Relaxed surfaces of HNd2Cd2Ba2 (P-4m2)

Miller indices refer to the conventional cell with roughly a = 4.0 Å, c = 13.9 Å. A slab's termination, or an adsorbate's site, needn't be the most stable one. Unless it was free, the lattice is the bulk crystal's, which may come from another functional.

A (001) slab (2 Ba, 2 Cd, 1 H and 2 Nd atoms), relaxed in r2SCAN+rVV10:
7
Lattice="4.0123 0 0 0 4.0123 0 0 0 25.9966" pbc="T T F"
Ba 2.006 0 7.882
Cd 0 2.006 10.075
Nd 2.006 0 11.775
H 0 0 12.998
Nd 0 2.006 14.222
Cd 2.006 0 15.922
Ba 0 2.006 18.114

A (110) slab (16 Ba, 16 Cd, 8 H and 16 Nd atoms), relaxed in r2SCAN+rVV10:
56
Lattice="11.3484 0 0 0 14.0544 0 0 0 27.1484" pbc="T T F"
H 0 0 8.116
Ba 1.48 4.932 8.882
Ba 7.064 4.917 8.878
Ba 4.285 9.137 8.878
Ba 9.868 9.122 8.882
Cd 4.229 2.638 9.415
Cd 7.12 11.417 9.415
Cd 9.892 2.765 9.494
Cd 1.457 11.29 9.494
Nd 1.332 1.077 9.561
Nd 10.016 12.978 9.561
Nd 7.093 1.12 9.677
Nd 4.255 12.934 9.677
H 2.801 0.038 10.989
H 8.548 14.016 10.989
Cd 1.408 3.11 12.05
Ba 4.256 5.223 12.03
Ba 9.941 5.264 12.008
Ba 1.407 8.79 12.008
Ba 7.092 8.831 12.03
Cd 9.941 10.944 12.05
Cd 7.109 3.142 12.073
Cd 4.24 10.912 12.073
Nd 4.257 1.305 12.296
Nd 9.918 1.304 12.31
Nd 7.092 12.749 12.296
Nd 1.43 12.75 12.31
H 0 0 13.577
H 5.674 0 13.572
Nd 7.104 1.304 14.838
Nd 4.244 12.75 14.838
Nd 1.418 1.305 14.852
Nd 9.931 12.749 14.852
Cd 4.266 3.11 15.098
Cd 9.914 3.142 15.076
Ba 1.418 5.223 15.119
Ba 7.081 5.264 15.141
Ba 4.267 8.79 15.141
Ba 9.93 8.831 15.119
Cd 1.435 10.912 15.076
Cd 7.082 10.944 15.098
H 2.874 0.038 16.159
H 8.475 14.016 16.159
Nd 9.929 1.12 17.471
Nd 1.419 12.934 17.471
Nd 4.342 1.077 17.587
Nd 7.006 12.978 17.587
Cd 1.446 2.638 17.733
Cd 7.131 2.765 17.655
Cd 4.218 11.29 17.655
Cd 9.903 11.417 17.733
Ba 4.194 4.932 18.266
Ba 9.959 4.917 18.27
Ba 1.389 9.137 18.27
Ba 7.154 9.122 18.266
H 5.674 0 19.033

A (101) slab (8 Ba, 8 Cd, 4 H and 8 Nd atoms), relaxed in r2SCAN+rVV10 with the first 12 atoms held:
28
Lattice="4.0123 0 0 0 14.6159 0 0 0 30.8685" pbc="T T F"
H 0 12.413 12.541
Nd 2.006 13.588 12.876
Ba 0 6.96 13.07
Ba 2.006 2.7 13.94
Nd 0 10.687 14.134
Cd 0 14.604 15.252
Cd 2.006 8.57 15.616
H 0 11.312 16.399
Nd 2.006 12.486 16.734
Ba 0 5.858 16.928
Ba 2.006 1.598 17.798
Nd 0 9.586 17.992
Cd 2.006 10.995 8
H 0 13.561 8.802
Ba 0 8.182 9.092
Nd 2.006 14.55 9.208
Ba 2.006 3.798 10.023
Nd 0 11.82 10.324
Cd 0 1.176 11.391
Cd 2.006 9.631 11.754
Cd 0 13.589 19.1
Cd 2.006 7.462 19.618
H 0 10.291 20.173
Nd 2.006 11.431 20.491
Ba 0 4.804 20.851
Ba 2.006 0.314 21.842
Nd 0 8.737 21.751
Cd 0 12.037 22.881

A (102) slab (8 Ba, 8 Cd, 4 H and 8 Nd atoms), relaxed in r2SCAN+rVV10 with the first 12 atoms held:
28
Lattice="4.0123 0 0 0 16.1839 0 0 0 28.8028" pbc="T T F"
Ba 2.006 0.449 11.841
Ba 0 4.793 12.012
Cd 0 13.686 12.469
H 0 10.216 12.798
Nd 2.006 11.277 13.404
Nd 0 8.16 13.934
Cd 2.006 5.751 14.869
Ba 2.006 14.643 15.326
Ba 0 2.804 15.496
Cd 0 11.697 15.953
H 0 8.226 16.282
Nd 2.006 9.287 16.888
Cd 2.006 9.977 8.053
Ba 2.006 2.483 8.268
Ba 0 6.941 8.452
Cd 0 15.887 9.194
H 0 12.274 9.418
Nd 2.006 13.226 9.904
Nd 0 10.252 10.496
Cd 2.006 7.745 11.356
Nd 0 6.193 17.387
Cd 2.006 3.752 18.416
Ba 0 0.885 19.021
Ba 2.006 12.577 18.951
Cd 0 9.769 19.341
H 0 6.414 19.724
Nd 2.006 7.434 20.274
Nd 0 4.439 20.773

A (108) slab (14 Ba, 14 Cd, 7 H and 14 Nd atoms), relaxed in r2SCAN+rVV10 with the first 28 atoms held:
49
Lattice="4.0123 0 0 0 35.0401 0 0 0 30.773" pbc="T T F"
Cd 2.006 32.183 12.373
Ba 0 25.769 12.728
Nd 2.006 6.127 12.885
Nd 0 34.674 13.06
Ba 2.006 15.033 13.217
H 0 1.962 13.375
Cd 0 8.618 13.572
Cd 2.006 28.508 13.982
Ba 0 22.093 14.337
Nd 2.006 2.452 14.494
Nd 0 30.999 14.67
Ba 2.006 11.357 14.827
H 0 33.326 14.984
Cd 0 4.943 15.182
Cd 2.006 24.832 15.591
Ba 0 18.418 15.946
Nd 2.006 33.817 16.103
Nd 0 27.323 16.279
Ba 2.006 7.682 16.436
H 0 29.651 16.593
Cd 0 1.267 16.791
Cd 2.006 21.157 17.201
Ba 0 14.742 17.556
Nd 2.006 30.141 17.713
Nd 0 23.648 17.888
Ba 2.006 4.007 18.045
H 0 25.976 18.203
Cd 0 32.632 18.4
Ba 0 1.958 7.898
Cd 2.006 4.466 9.295
Ba 0 33.177 9.484
Nd 0 6.914 9.922
H 0 9.25 10.1
Cd 2.006 0.815 10.687
Ba 0 29.464 11.139
Nd 2.006 9.663 11.277
Nd 0 3.3 11.501
H 0 5.635 11.789
Cd 0 12.253 12.23
Cd 2.006 17.526 18.564
Nd 2.006 26.536 19.213
Nd 0 20.066 19.452
Ba 2.006 0.303 19.634
H 0 22.355 19.867
Cd 0 28.973 20.133
Nd 2.006 22.853 20.939
Ba 2.006 31.642 21.318
Cd 0 25.289 21.403
Ba 2.006 27.679 22.864

A (103) slab (8 Ba, 8 Cd, 4 H and 8 Nd atoms), relaxed in r2SCAN+rVV10 with the first 8 atoms held:
28
Lattice="4.0123 0 0 0 18.5043 0 0 0 27.5913" pbc="T T F"
H 0 8.065 12.802
Cd 0 11.535 13.132
Ba 2.006 14.547 13.071
Nd 0 5.832 13.531
Nd 2.006 8.993 13.596
Cd 2.006 3.29 13.995
Ba 0 0.278 14.056
H 0 5.455 15.849
Ba 0 5.785 7.953
Cd 2.006 8.764 8.096
H 0 10.764 9.875
Ba 2.006 17.194 9.883
Cd 0 14.327 10.316
Nd 2.006 11.588 10.531
Nd 0 8.585 10.559
Cd 2.006 5.917 10.907
Ba 0 2.929 10.962
Ba 2.006 11.987 16.143
Cd 0 9.011 16.282
Nd 0 3.258 16.549
Nd 2.006 6.408 16.516
Cd 2.006 0.651 17.14
Ba 0 16.233 17.247
H 0 3.125 18.886
Cd 0 6.522 19.031
Ba 2.006 9.279 19.305
Nd 0 0.998 19.576
Nd 2.006 4.071 19.568

A (111) slab (8 Ba, 8 Cd, 4 H and 8 Nd atoms), relaxed in r2SCAN+rVV10 with the first 10 atoms held:
28
Lattice="5.6742 0 0 2.8371 14.3379 0 0 0 26.5423" pbc="T T F"
Cd 7.093 10.701 11.507
Nd 4.256 12.298 11.83
Nd 4.256 0.356 12.313
Cd 1.419 1.952 12.636
Ba 4.256 4.155 13.08
H 2.837 13.215 13.462
Ba 7.093 7.937 13.844
Cd 4.256 10.14 14.288
Nd 7.093 11.737 14.611
Nd 4.256 14.132 15.094
H 5.669 0.023 7.999
Ba 7.096 9.332 8.016
Cd 4.311 11.342 8.828
Nd 7.179 12.986 9.175
Nd 1.327 0.803 9.627
Cd 4.187 2.439 9.954
Ba 1.418 4.729 9.978
H 5.667 13.781 10.721
Ba 4.254 8.479 10.991
Cd 4.246 1.419 15.51
Ba 1.407 3.609 15.974
H 5.662 12.664 16.153
Ba 4.281 7.415 16.997
Cd 7.085 9.718 17.044
Nd 4.256 11.241 17.227
Nd 7.086 13.487 17.713
Cd 1.412 0.642 18.147
Ba 4.222 2.673 18.964

A (109) slab (16 Ba, 16 Cd, 8 H and 16 Nd atoms), relaxed in r2SCAN+rVV10 with the first 37 atoms held:
56
Lattice="4.0123 0 0 0 38.7489 0 0 0 31.8509" pbc="T T F"
Cd 2.006 35.334 12.177
Ba 0 28.911 12.266
Cd 0 11.74 12.397
Nd 0 37.795 12.968
Nd 2.006 5.541 13.062
H 0 1.359 13.379
Cd 2.006 31.595 13.633
Ba 0 25.172 13.721
Ba 2.006 14.425 13.764
Cd 0 8.001 13.852
Nd 0 34.056 14.423
Nd 2.006 1.802 14.517
H 0 36.368 14.834
Cd 2.006 27.856 15.088
Ba 2.006 10.686 15.219
Ba 0 21.433 15.176
Cd 0 4.262 15.308
Nd 0 30.317 15.878
Nd 2.006 36.812 15.973
H 0 32.629 16.289
Cd 2.006 24.117 16.543
Ba 0 17.694 16.632
Ba 2.006 6.947 16.675
Cd 0 0.523 16.763
Nd 0 26.578 17.334
Nd 2.006 33.072 17.428
H 0 28.89 17.745
Cd 2.006 20.378 17.998
Ba 2.006 3.208 18.13
Ba 0 13.955 18.087
Cd 0 35.533 18.218
Nd 0 22.839 18.789
Nd 2.006 29.333 18.883
H 0 25.151 19.2
Cd 2.006 16.639 19.454
Ba 2.006 38.218 19.585
Cd 0 31.794 19.674
Ba 0 1.571 7.9
Ba 0 36.438 9.333
Cd 2.006 4.008 9.398
Nd 0 6.426 10.119
H 0 8.747 10.396
Cd 2.006 0.322 10.643
Ba 0 32.673 10.833
Nd 0 2.769 11.562
Nd 2.006 9.118 11.581
H 0 5.088 11.945
Nd 0 19.213 20.215
Nd 2.006 25.668 20.235
H 0 21.481 20.725
Ba 2.006 34.448 21.015
Cd 0 28.067 21.255
Nd 2.006 21.949 21.803
Cd 0 24.359 22.385
Ba 2.006 30.693 22.548
Ba 2.006 26.68 23.941

A (205) slab (14 Ba, 14 Cd, 7 H and 14 Nd atoms), relaxed in r2SCAN+rVV10 with the first 19 atoms held:
49
Lattice="4.0123 0 0 0 34.5334 0 0 0 26.8247" pbc="T T F"
Cd 2.006 9.119 11.447
H 0 29.872 11.47
Cd 0 33.358 11.493
Ba 0 6.124 11.774
Nd 2.006 30.866 12.18
Nd 0 27.712 12.393
Ba 2.006 17.92 12.799
H 0 11.44 13.103
Cd 0 14.925 13.126
Cd 2.006 25.221 13.08
Ba 0 22.226 13.407
Nd 2.006 12.434 13.813
Nd 0 9.28 14.026
Ba 2.006 34.022 14.432
Cd 2.006 6.788 14.713
H 0 27.541 14.736
Cd 0 31.027 14.759
Ba 0 3.794 15.04
Nd 2.006 28.535 15.445
Ba 2.006 4.12 7.873
H 0 32.164 8.196
Cd 2.006 11.663 8.361
Ba 0 8.601 8.472
Cd 0 1.302 8.603
Nd 2.006 33.125 8.994
Nd 0 30.066 9.223
Ba 2.006 20.261 9.426
H 0 13.812 9.942
Cd 2.006 27.608 9.896
Ba 0 24.665 10.018
Cd 0 17.433 10.083
Nd 2.006 14.712 10.539
Nd 0 11.697 10.827
Ba 2.006 1.844 11.307
Nd 0 25.409 15.634
Ba 2.006 15.449 16.226
Cd 0 12.608 16.303
H 0 9.206 16.382
Cd 2.006 22.848 16.426
Ba 0 19.933 16.709
Nd 2.006 10.187 17.013
Nd 0 7.032 17.191
Cd 2.006 4.421 17.761
Ba 2.006 31.681 17.834
Cd 0 28.84 17.93
H 0 25.419 17.978
Ba 0 1.572 18.439
Nd 2.006 26.398 18.598
Nd 0 23.353 18.824

A (203) slab (12 Ba, 12 Cd, 6 H and 12 Nd atoms), relaxed in r2SCAN+rVV10 with the first 19 atoms held:
42
Lattice="4.0123 0 0 0 30.5775 0 0 0 29.1093" pbc="T T F"
Nd 0 25.506 12.23
Ba 0 5.864 12.548
H 0 11.34 12.711
Ba 2.006 1.528 12.873
Nd 2.006 12.463 13.191
Cd 2.006 23.219 13.432
Cd 0 29.25 13.833
Nd 0 9.427 14.074
Ba 0 20.363 14.392
H 0 25.839 14.555
Ba 2.006 16.027 14.717
Nd 2.006 26.962 15.036
Cd 2.006 7.14 15.277
Cd 0 13.171 15.677
Nd 0 23.926 15.918
Ba 0 4.284 16.236
H 0 9.761 16.399
Ba 2.006 30.526 16.562
Nd 2.006 10.884 16.88
Cd 2.006 10.496 8.006
Ba 0 7.636 8.787
H 0 12.96 9.14
Nd 2.006 13.877 9.679
Cd 2.006 24.989 9.814
Nd 0 11.046 10.436
Ba 0 22.078 10.59
H 0 27.436 10.945
Ba 2.006 17.596 10.954
Nd 2.006 28.365 11.502
Cd 2.006 8.657 11.584
Cd 0 14.832 12.011
Cd 2.006 21.597 17.252
Cd 0 27.803 17.546
Nd 0 7.97 17.653
Ba 0 18.804 18.154
H 0 24.356 18.167
Ba 2.006 14.169 18.575
Nd 2.006 25.433 18.619
Cd 0 11.115 19.315
Nd 0 22.597 19.516
Ba 2.006 28.651 20.416
Cd 0 25.709 21.086

A (104) slab (8 Ba, 8 Cd, 4 H and 8 Nd atoms), relaxed in r2SCAN+rVV10 with the first 14 atoms held:
28
Lattice="4.0123 0 0 0 21.333 0 0 0 24.9221" pbc="T T F"
H 0 18.315 10.543
Ba 0 10.428 10.673
Nd 0 16 10.946
Cd 2.006 13.418 11.042
Cd 0 0.369 11.366
Nd 2.006 19.119 11.462
Ba 2.006 3.359 11.735
H 0 15.296 13.187
Ba 0 7.41 13.316
Nd 0 12.982 13.589
Cd 2.006 10.399 13.685
Cd 0 18.683 14.01
Nd 2.006 16.101 14.106
Ba 2.006 0.34 14.379
H 0 21.263 7.867
Ba 0 13.575 8.004
Nd 0 18.989 8.392
Cd 2.006 16.431 8.488
Nd 2.006 0.681 8.858
Ba 2.006 6.377 8.936
Cd 0 3.447 8.976
H 0 12.37 15.866
Ba 0 4.427 16.133
Cd 2.006 7.366 16.109
Nd 0 10.065 16.169
Cd 0 15.749 16.587
Nd 2.006 13.207 16.678
Ba 2.006 18.525 17.097
